Relaxed point defects in InLi13Nb14O28 (P-3)

Each is one defect in a periodic cell, named by the atoms that it adds and removes. Nearby atoms may have rearranged, and its site needn't be the most stable one. Unless it was free, the lattice is the bulk crystal's, which may come from another functional.

One interstitial H atom (HIn3Li39Nb42O84, charge +1), loosely relaxed in r2SCAN:
169
Lattice="7.7323 0 -10.7605 -3.8662 6.6964 -10.7605 3.8662 6.6964 10.7605" pbc="T T T"
In 3.867 6.698 -21.477
H 3.868 6.695 -19.216
O 4.964 5.427 -17.478
O 2.217 6.383 -17.48
O 4.417 8.286 -17.479
Li 3.872 6.694 -16.159
O 6.081 4.155 -14.87
O 3.311 5.095 -14.89
O 0.558 6.05 -14.87
O 5.531 7.017 -14.89
O 2.756 7.979 -14.89
O 4.961 9.885 -14.87
Nb 5.517 2.566 -13.537
Nb 4.979 5.418 -13.545
Nb 2.203 6.374 -13.545
Nb -0.535 7.333 -13.537
Nb 4.418 8.299 -13.545
Nb 6.619 10.191 -13.536
O 6.585 1.325 -12.211
O 3.282 5.004 -12.244
O -2.145 7.029 -12.212
O 5.626 7.037 -12.243
O 2.691 8.05 -12.243
O 7.159 11.738 -12.211
O 6.066 4.158 -12.148
O 0.569 6.061 -12.148
O 4.965 9.87 -12.148
Li 7.155 2.988 -10.767
Li 4.45 3.748 -10.793
Li 1.61 4.697 -10.757
Li -0.994 5.703 -10.764
Li 6.727 5.744 -10.758
In 3.866 6.698 -10.774
Li 1.019 7.666 -10.792
Li 6.128 8.679 -10.792
Li 3.263 9.652 -10.757
Li 5.435 11.405 -10.763
O 5.513 2.571 -9.382
O 2.762 3.528 -9.368
O -0.533 7.336 -9.38
O 7.163 7.327 -9.368
O 1.673 9.24 -9.368
O 6.618 10.188 -9.381
O 0.025 4.45 -9.347
O 7.734 4.495 -9.348
O 5.031 5.361 -9.282
O 2.125 6.358 -9.282
O 4.442 8.374 -9.282
O 3.84 11.148 -9.347
Nb 6.575 1.331 -8.048
Nb 3.852 2.243 -8.022
Nb 1.12 3.207 -7.965
Nb 6.083 4.148 -7.978
Nb 3.316 5.099 -7.978
Nb 0.55 6.054 -7.977
Nb 8.261 6.064 -7.966
Nb -2.138 7.035 -8.047
Nb 5.527 7.021 -7.977
Nb 2.756 7.973 -7.977
Nb 0.017 8.938 -8.022
Nb 7.732 8.91 -8.022
Nb 4.967 9.891 -7.977
Nb 2.215 10.822 -7.965
Nb 7.158 11.729 -8.048
O 5.518 2.538 -6.682
O 2.781 3.51 -6.651
O -0.563 7.348 -6.681
O 6.643 10.208 -6.681
O -0.003 4.469 -6.636
O 7.731 4.462 -6.636
O 4.976 5.417 -6.641
O 2.203 6.377 -6.64
O 7.169 7.351 -6.65
O 4.421 8.299 -6.64
O 1.649 9.232 -6.65
O 3.87 11.164 -6.637
Li 4.976 0.962 -5.388
Li 2.213 1.9 -5.378
Li -0.538 2.864 -5.362
Li 7.197 2.867 -5.374
Li 4.4 3.838 -5.38
Li 1.656 4.796 -5.365
Li 9.388 4.799 -5.363
Li -1.109 5.728 -5.371
Li 6.619 5.731 -5.365
Li 3.866 6.697 -5.372
Li 1.123 7.665 -5.38
Li 8.848 7.663 -5.378
Li -1.65 8.606 -5.385
Li 6.076 8.587 -5.379
Li 3.325 9.562 -5.365
Li 0.539 10.529 -5.378
Li 8.277 10.521 -5.385
Li 5.513 11.486 -5.37
Li 2.749 12.428 -5.363
O 3.862 2.226 -4.128
O 1.088 3.188 -4.107
O 6.08 4.157 -4.111
O 3.309 5.095 -4.117
O 0.559 6.05 -4.112
O 8.295 6.045 -4.106
O 5.532 7.015 -4.116
O 2.758 7.981 -4.116
O -0.003 8.936 -4.127
O 7.741 8.928 -4.127
O 4.96 9.885 -4.111
O 2.217 10.858 -4.106
Nb 0.552 1.602 -2.775
Nb 5.507 2.57 -2.793
Nb 2.75 3.487 -2.789
Nb 4.977 5.417 -2.78
Nb 2.202 6.376 -2.781
Nb 9.936 6.375 -2.775
Nb -0.528 7.34 -2.792
Nb 7.206 7.335 -2.789
Nb 4.42 8.298 -2.78
Nb 1.644 9.27 -2.789
Nb 6.621 10.182 -2.792
Nb 1.112 12.116 -2.775
Nb 0 4.467 -2.747
Nb 7.731 4.463 -2.747
Nb 3.869 11.161 -2.747
O 3.28 5.006 -1.479
O 5.626 7.035 -1.479
O 2.694 8.051 -1.479
O 3.862 2.232 -1.405
O 1.102 3.181 -1.393
O 6.062 4.155 -1.392
O 0.568 6.067 -1.392
O 8.294 6.06 -1.393
O 0.001 8.933 -1.404
O 7.735 8.927 -1.405
O 4.97 9.868 -1.392
O 2.204 10.849 -1.392
Li 2.265 2.03 -0.029
Li 4.465 3.747 -0.02
Li 1.607 4.719 0.003
Li 6.709 5.731 0.002
In 3.866 6.698 -0.003
Li 8.708 7.643 -0.028
Li 1.011 7.654 -0.02
Li 6.122 8.691 -0.02
Li 3.282 9.642 0.003
Li 0.624 10.418 -0.031
O 0.632 1.824 1.41
O 2.784 3.551 1.395
O 9.703 6.334 1.408
O 7.133 7.334 1.396
O 1.681 9.21 1.396
O 1.264 11.936 1.41
O 5.03 5.352 1.488
O 2.118 6.363 1.489
O 4.45 8.378 1.489
Nb 1.127 3.244 2.772
Nb 3.319 5.104 2.79
Nb 8.229 6.052 2.772
Nb 5.519 7.02 2.79
Nb 2.759 7.97 2.79
Nb 2.245 10.798 2.773
O 2.776 3.505 4.102
O 4.975 5.414 4.128
O 2.2 6.379 4.127
O 7.177 7.35 4.102
O 4.423 8.3 4.127
O 1.646 9.239 4.103
Li 3.866 6.698 5.391
O 3.31 5.097 6.651
O 5.53 7.016 6.651
O 2.759 7.979 6.65

One interstitial H atom (HIn3Li39Nb42O84, charge -1), loosely relaxed in r2SCAN:
169
Lattice="7.7323 0 -10.7605 -3.8662 6.6964 -10.7605 3.8662 6.6964 10.7605" pbc="T T T"
O 4.955 5.394 -17.355
O 2.165 6.353 -17.393
O 4.383 8.286 -17.364
Li 3.843 6.683 -16.118
O 3.312 5.102 -14.858
O 0.564 6.048 -14.852
O 5.527 7.012 -14.86
O 2.753 7.979 -14.877
O 4.955 9.892 -14.88
O 6.083 4.169 -14.837
Nb 6.62 10.195 -13.566
Nb 5.51 2.583 -13.526
Nb 4.972 5.429 -13.506
Nb 2.209 6.381 -13.516
Nb -0.521 7.341 -13.531
Nb 4.416 8.305 -13.546
O 6.556 1.357 -12.213
O 3.297 5.048 -12.203
O -2.097 7.043 -12.221
O 5.585 7.041 -12.212
O 2.719 8.064 -12.245
O 4.968 9.896 -12.183
O 7.136 11.703 -12.24
O 6.068 4.164 -12.125
O 0.57 6.068 -12.131
Li 6.218 8.696 -11.082
Li 4.436 3.874 -10.771
Li 3.378 9.742 -10.844
Li 7.105 2.965 -10.722
Li 1.659 4.798 -10.738
Li -0.993 5.733 -10.702
Li 6.709 5.749 -10.705
In -3.849 6.688 -10.74
Li 0.991 7.672 -10.669
Li 5.543 11.41 -10.74
In 3.843 6.922 -10.574
O 5.231 8.423 -9.649
O 5.533 2.518 -9.37
O 2.749 3.512 -9.38
O 6.756 10.325 -9.365
O 3.861 11.152 -9.415
O -0.03 4.447 -9.319
O 7.745 4.437 -9.329
O 5.083 5.304 -9.348
O 1.968 6.332 -9.262
O 7.347 7.227 -9.33
O -0.625 7.319 -9.316
H 3.483 8.585 -9.26
O 1.473 9.249 -9.318
Nb 5.591 7.02 -8.069
Nb 5.011 9.832 -8.135
Nb 6.599 1.266 -7.962
Nb 3.858 2.221 -8.022
Nb 1.114 3.2 -7.958
Nb 6.079 4.115 -7.981
Nb 3.303 5.102 -8.02
Nb -0.072 8.927 -7.951
Nb 7.766 8.913 -8.016
Nb 2.191 10.797 -7.973
Nb 7.18 11.784 -7.954
Nb 0.48 6.03 -7.921
Nb 8.293 6.032 -7.929
Nb -2.232 7.006 -7.93
Nb 2.61 7.984 -7.929
O 4.419 8.293 -6.753
O 2.787 3.504 -6.664
O 4.963 5.421 -6.698
O 6.607 10.172 -6.69
O 3.863 11.119 -6.682
O 5.49 2.533 -6.65
O -0.009 4.429 -6.588
O 7.702 4.451 -6.604
O 2.191 6.298 -6.612
O -0.603 7.326 -6.589
O 7.18 7.343 -6.648
O 1.586 9.283 -6.586
Li 4.969 0.941 -5.386
Li 2.214 1.893 -5.38
Li 7.172 2.868 -5.371
Li 4.397 3.828 -5.406
Li 1.66 4.791 -5.372
Li 9.386 4.791 -5.36
Li 6.598 5.749 -5.398
Li 3.858 6.681 -5.43
Li 1.099 7.66 -5.369
Li 8.842 7.667 -5.376
Li -1.674 8.594 -5.363
Li 6.059 8.603 -5.44
Li 3.337 9.576 -5.419
Li 0.549 10.531 -5.377
Li 8.267 10.516 -5.369
Li 5.486 11.452 -5.406
Li 2.755 12.413 -5.381
Li -0.536 2.866 -5.348
Li -1.131 5.726 -5.342
O 3.863 2.234 -4.12
O 1.09 3.193 -4.085
O 6.074 4.168 -4.117
O 3.309 5.096 -4.11
O 0.555 6.045 -4.089
O 8.298 6.063 -4.113
O 5.529 7.026 -4.128
O 2.761 7.983 -4.123
O 0.001 8.927 -4.122
O 7.736 8.948 -4.117
O 4.96 9.896 -4.104
O 2.225 10.87 -4.097
Nb 0.556 1.611 -2.754
Nb 5.512 2.578 -2.788
Nb 2.754 3.493 -2.773
Nb 7.732 4.479 -2.764
Nb 4.98 5.425 -2.783
Nb 2.204 6.379 -2.774
Nb 9.935 6.386 -2.772
Nb -0.532 7.335 -2.774
Nb 7.204 7.348 -2.792
Nb 4.422 8.307 -2.782
Nb 1.65 9.275 -2.791
Nb 6.621 10.202 -2.768
Nb 1.117 12.121 -2.764
Nb 0.002 4.472 -2.72
Nb 3.871 11.167 -2.731
O 3.289 5.018 -1.473
O 5.626 7.039 -1.483
O 2.698 8.056 -1.484
O 3.873 2.242 -1.396
O 1.106 3.18 -1.365
O 6.073 4.166 -1.394
O 0.573 6.075 -1.376
O 8.298 6.07 -1.401
O 0.017 8.943 -1.421
O 7.728 8.936 -1.398
O 4.969 9.873 -1.381
O 2.201 10.855 -1.38
Li 2.26 2.004 0.03
Li 4.483 3.731 0.019
Li 6.76 5.747 0.012
In 3.876 6.701 0.007
Li 1.041 7.624 0.048
Li 8.742 7.713 -0.006
Li 6.139 8.73 -0.01
Li 3.295 9.666 0.042
Li 0.611 10.425 0.048
Li 1.59 4.686 0.071
O 2.718 3.516 1.432
O 7.155 7.317 1.384
O 1.696 9.224 1.402
O 0.564 1.668 1.514
O 5.004 5.335 1.485
O 2.149 6.334 1.515
O 9.846 6.353 1.485
O 4.447 8.374 1.495
O 1.173 12.047 1.528
Nb 1.088 3.196 2.826
Nb 3.309 5.083 2.817
Nb 8.247 6.022 2.77
Nb 5.529 7.005 2.787
Nb 2.769 7.966 2.812
Nb 2.216 10.803 2.827
O 4.982 5.412 4.137
O 7.172 7.324 4.104
O 4.44 8.288 4.143
O 1.653 9.219 4.146
O 2.736 3.514 4.163
O 2.219 6.373 4.165
Li 3.874 6.696 5.397
O 3.319 5.112 6.65
O 5.535 7.024 6.664
O 2.764 7.994 6.667

One interstitial H atom (HIn3Li39Nb42O84, atomic moments summing to 0.9 μB), loosely relaxed in r2SCAN:
169
Lattice="7.7323 0 -10.7605 -3.8662 6.6964 -10.7605 3.8662 6.6964 10.7605" pbc="T T T"
In 3.869 6.696 -21.49
H 3.893 6.686 -19.638
O 4.964 5.429 -17.471
O 4.423 8.292 -17.459
O 2.196 6.378 -17.445
Li 3.866 6.696 -16.169
O 6.081 4.157 -14.868
O 3.311 5.096 -14.885
O 0.557 6.05 -14.866
O 5.53 7.017 -14.885
O 2.757 7.98 -14.884
O 4.96 9.887 -14.866
Nb 5.517 2.567 -13.535
Nb 4.978 5.418 -13.545
Nb 2.201 6.374 -13.545
Nb -0.536 7.333 -13.533
Nb 4.418 8.3 -13.544
Nb 6.619 10.192 -13.533
O 6.579 1.334 -12.206
O 6.066 4.161 -12.151
O 3.281 5.006 -12.244
O 0.57 6.06 -12.151
O -2.136 7.03 -12.205
O 5.626 7.037 -12.243
O 2.693 8.05 -12.242
O 7.156 11.729 -12.205
O 4.964 9.87 -12.149
Li 4.466 3.732 -10.781
In 3.867 6.696 -10.764
Li 1 7.661 -10.782
Li 6.134 8.699 -10.781
Li 7.167 2.975 -10.738
Li 1.609 4.694 -10.745
Li -1.008 5.692 -10.74
Li 6.729 5.745 -10.744
Li 3.261 9.652 -10.745
Li 5.438 11.417 -10.739
O 5.519 2.558 -9.389
O 2.767 3.523 -9.369
O 0.041 4.439 -9.352
O -0.544 7.337 -9.388
O 7.165 7.335 -9.369
O 1.667 9.237 -9.369
O 6.617 10.203 -9.388
O 7.735 4.51 -9.349
O 5.037 5.352 -9.283
O 2.116 6.357 -9.284
O 4.444 8.38 -9.283
O 3.829 11.142 -9.345
Nb -2.191 7.03 -8.054
Nb 6.602 1.288 -8.031
Nb 3.864 2.238 -8.018
Nb 1.123 3.207 -7.962
Nb 6.089 4.133 -7.977
Nb 3.315 5.097 -7.979
Nb 0.534 6.054 -7.979
Nb 8.26 6.069 -7.962
Nb 5.528 7.022 -7.979
Nb 2.754 7.972 -7.979
Nb 0.005 8.93 -8.019
Nb 7.733 8.93 -8.02
Nb 4.975 9.899 -7.976
Nb 2.212 10.816 -7.961
Nb 7.162 11.787 -8.044
O 5.513 2.545 -6.673
O -0.554 7.347 -6.679
O 6.639 10.201 -6.676
O 2.784 3.511 -6.646
O 0.004 4.468 -6.627
O 7.73 4.47 -6.627
O 4.975 5.415 -6.641
O 2.201 6.377 -6.64
O 7.168 7.356 -6.647
O 4.421 8.297 -6.64
O 1.647 9.227 -6.646
O 3.863 11.154 -6.626
Li 4.978 0.965 -5.398
Li 2.213 1.901 -5.38
Li -0.539 2.868 -5.367
Li 7.195 2.866 -5.386
Li 4.405 3.835 -5.389
Li 1.655 4.797 -5.373
Li 9.387 4.799 -5.366
Li -1.115 5.733 -5.39
Li 6.618 5.733 -5.373
Li 3.866 6.696 -5.38
Li 1.117 7.661 -5.391
Li 8.847 7.666 -5.382
Li -1.652 8.598 -5.403
Li 6.078 8.594 -5.391
Li 3.326 9.56 -5.372
Li 0.538 10.526 -5.38
Li 8.272 10.526 -5.404
Li 5.519 11.491 -5.386
Li 2.749 12.427 -5.364
O 3.863 2.226 -4.124
O 1.089 3.188 -4.104
O 6.082 4.158 -4.108
O 3.31 5.095 -4.115
O 0.559 6.048 -4.109
O 8.294 6.046 -4.103
O 5.532 7.016 -4.115
O 2.758 7.98 -4.116
O -0.005 8.935 -4.126
O 7.74 8.93 -4.126
O 4.958 9.885 -4.109
O 2.216 10.857 -4.104
Nb 0.553 1.606 -2.771
Nb 5.508 2.571 -2.79
Nb 2.752 3.488 -2.787
Nb 4.978 5.417 -2.779
Nb 2.202 6.375 -2.78
Nb 9.933 6.375 -2.771
Nb -0.528 7.339 -2.792
Nb 7.205 7.337 -2.787
Nb 4.421 8.299 -2.779
Nb 1.643 9.268 -2.789
Nb 6.62 10.183 -2.792
Nb 1.114 12.112 -2.772
Nb 0 4.467 -2.746
Nb 7.731 4.464 -2.745
Nb 3.869 11.16 -2.746
O 3.28 5.007 -1.478
O 5.626 7.035 -1.477
O 2.695 8.05 -1.479
O 3.865 2.234 -1.406
O 1.104 3.182 -1.392
O 6.062 4.156 -1.389
O 0.569 6.067 -1.391
O 8.293 6.062 -1.391
O 0.001 8.93 -1.407
O 7.732 8.929 -1.408
O 4.97 9.868 -1.392
O 2.205 10.846 -1.395
Li 2.25 2.029 -0.003
Li 4.458 3.742 -0.007
Li 1.606 4.72 0.016
Li 6.709 5.73 0.016
In 3.866 6.698 0.005
Li 8.721 7.635 -0.001
Li 1.01 7.664 -0.007
Li 6.131 8.688 -0.007
Li 3.283 9.642 0.015
Li 0.633 10.435 -0.003
O 0.651 1.869 1.39
O 2.792 3.562 1.395
O 9.661 6.327 1.401
O 7.123 7.335 1.399
O 1.69 9.194 1.393
O 1.306 11.89 1.371
O 5.03 5.353 1.493
O 2.121 6.363 1.495
O 4.452 8.375 1.494
Nb 1.127 3.247 2.778
Nb 3.32 5.102 2.798
Nb 8.224 6.051 2.784
Nb 5.519 7.02 2.798
Nb 2.759 7.971 2.798
Nb 2.247 10.795 2.772
O 2.78 3.506 4.115
O 4.975 5.413 4.139
O 2.2 6.381 4.137
O 7.17 7.353 4.115
O 4.425 8.301 4.138
O 1.647 9.236 4.114
Li 3.866 6.698 5.392
O 3.31 5.098 6.656
O 5.529 7.016 6.656
O 2.76 7.979 6.655
